Relaxed structures: P-6m2 WC(11-20) on P212121 As2O5(110)

6 cells of WC(11-20) on 1 of As2O5(110), with [0001] along [001]; the film is strained by +1.8% and −4.0% in the plane and +0.6% along its normal. The learned potential PET-MAD placed the film on the substrate, for up to three pairs of terminations. DFT then relaxed up to 6 Å on each side of the interface, with the rest of the substrate held and the rest of the film rigid, and the same atoms of each slab alone.

The strained slab of P-6m2 WC(11-20) alone (48 C and 48 W atoms), relaxed in r2SCAN+rVV10:
96
Lattice="8.6553 0 0 0 9.6615 0 0 0 24" pbc="T T F"
C 1.522 0.023 7.006
C 4.407 0.023 7.006
C 7.292 0.023 7.006
W 0.079 1.457 6.967
W 2.964 1.457 6.967
W 5.849 1.457 6.967
C 1.522 4.853 7.006
C 4.407 4.853 7.006
C 7.292 4.853 7.006
W 0.079 6.288 6.967
W 2.964 6.288 6.967
W 5.849 6.288 6.967
C 1.522 2.332 8.339
C 4.407 2.332 8.339
C 7.292 2.332 8.339
W 0.079 3.944 8.331
W 2.964 3.944 8.331
W 5.849 3.944 8.331
C 1.522 7.163 8.339
C 4.407 7.163 8.339
C 7.292 7.163 8.339
W 0.079 8.775 8.331
W 2.964 8.775 8.331
W 5.849 8.775 8.331
W 0.079 1.526 9.817
W 2.964 1.526 9.817
W 5.849 1.526 9.817
C 1.522 4.733 9.812
C 4.407 4.733 9.812
C 7.292 4.733 9.812
W 0.079 6.357 9.817
W 2.964 6.357 9.817
W 5.849 6.357 9.817
C 1.521 9.563 9.812
C 4.407 9.563 9.812
C 7.292 9.563 9.812
C 1.522 2.314 11.276
C 4.407 2.314 11.277
C 7.292 2.314 11.277
W 0.079 3.934 11.265
W 2.964 3.934 11.265
W 5.849 3.934 11.266
C 1.522 7.145 11.277
C 4.407 7.145 11.277
C 7.292 7.145 11.277
W 0.079 8.765 11.265
W 2.964 8.765 11.266
W 5.849 8.765 11.266
W 0.08 1.52 12.739
W 2.965 1.52 12.739
W 5.85 1.52 12.739
C 1.52 4.728 12.733
C 4.405 4.728 12.733
C 7.29 4.728 12.733
W 0.08 6.351 12.739
W 2.965 6.351 12.739
W 5.85 6.351 12.739
C 1.52 9.559 12.733
C 4.405 9.559 12.733
C 7.29 9.559 12.733
C 1.521 2.315 14.193
C 4.406 2.315 14.193
C 7.291 2.315 14.193
W 0.08 3.94 14.188
W 2.965 3.94 14.188
W 5.85 3.94 14.188
C 1.521 7.146 14.193
C 4.406 7.146 14.193
C 7.291 7.146 14.193
W 0.08 8.771 14.188
W 2.965 8.771 14.188
W 5.85 8.771 14.188
W 0.081 1.527 15.694
W 2.966 1.527 15.694
W 5.851 1.527 15.694
C 1.522 4.737 15.668
C 4.407 4.737 15.668
C 7.292 4.737 15.668
W 0.081 6.358 15.694
W 2.966 6.358 15.694
W 5.851 6.358 15.694
C 1.522 9.567 15.668
C 4.407 9.567 15.668
C 7.292 9.567 15.668
C 1.524 2.423 16.985
C 4.409 2.423 16.985
C 7.294 2.423 16.985
W 0.081 3.861 17.026
W 2.966 3.861 17.026
W 5.852 3.861 17.026
C 1.524 7.254 16.985
C 4.409 7.254 16.985
C 7.294 7.254 16.985
W 0.081 8.692 17.026
W 2.966 8.692 17.026
W 5.852 8.692 17.026
